Relaxed crystal structures

SrAs (P-62m), relaxed in HSEsol:
{"group": "P-62m", "cell": {"a": 8.22, "c": 6.153}, "sites": [["Sr", "3f", 0.3113, 0, 0], ["Sr", "3g", 0.646, 0, 0.5], ["As", "2e", 0, 0, 0.2989], ["As", "4h", "1/3", "2/3", 0.206]]}

Sr3AsS2 (P-62m), relaxed in HSEsol:
{"group": "P-62m", "cell": {"a": 7.446, "c": 6.99}, "sites": [["Sr", "3f", 0.3416, 0, 0], ["Sr", "3g", 0.6226, 0, 0.5], ["As", "2e", 0, 0, 0.3131], ["S", "4h", "1/3", "2/3", 0.2422]]}

KNbS2 (P-6m2), relaxed in HSEsol:
{"group": "P-6m2", "cell": {"a": 3.418, "c": 7.603}, "sites": [["Nb", "1a", 0, 0, 0], ["K", "1f", "2/3", "1/3", 0.5], ["S", "2h", "1/3", "2/3", 0.1992]]}

Sr3Zr3Se2S4 (P-62m), relaxed in HSEsol:
{"group": "P-62m", "cell": {"a": 6.506, "c": 6.997}, "sites": [["Zr", "3f", 0.3455, 0, 0], ["Sr", "3g", 0.6552, 0, 0.5], ["Se", "2e", 0, 0, 0.2259], ["S", "4h", "1/3", "2/3", 0.2216]]}

ZrS (P-6m2), relaxed in HSEsol:
{"group": "P-6m2", "cell": {"a": 3.409, "c": 3.418}, "sites": [["Zr", "1a", 0, 0, 0], ["S", "1d", "1/3", "2/3", 0.5]]}

Li3Nb3Se2S4 (P-62m), relaxed in HSEsol:
{"group": "P-62m", "cell": {"a": 5.809, "c": 6.769}, "sites": [["Nb", "3f", 0.3415, 0, 0], ["Li", "3g", 0.6359, 0, 0.5], ["Se", "2e", 0, 0, 0.2441], ["S", "4h", "1/3", "2/3", 0.2315]]}

CaAs (P-62m), relaxed in HSEsol:
{"group": "P-62m", "cell": {"a": 7.803, "c": 5.865}, "sites": [["Ca", "3f", 0.3147, 0, 0], ["Ca", "3g", 0.6488, 0, 0.5], ["As", "2e", 0, 0, 0.2896], ["As", "4h", "1/3", "2/3", 0.2146]]}

KNbS2 (P63/mmc), relaxed in HSEsol:
{"group": "P6_3/mmc", "cell": {"a": 3.42, "c": 15.197}, "sites": [["K", "2a", 0, 0, 0], ["Nb", "2d", "1/3", "2/3", 0.75], ["S", "4f", "1/3", "2/3", 0.1504]]}
